Relaxed crystal structures

EuO(OH) (R-3m), relaxed in r2SCAN:
{"group": "R-3m", "cell": {"a": 3.781, "c": 25.587}, "sites": [["Eu", "6c", 0, 0, 0.2748], ["O", "6c", 0, 0, 0.3661], ["O", "6c", 0, 0, 0.1085], ["H", "6c", 0, 0, 0.146]]}
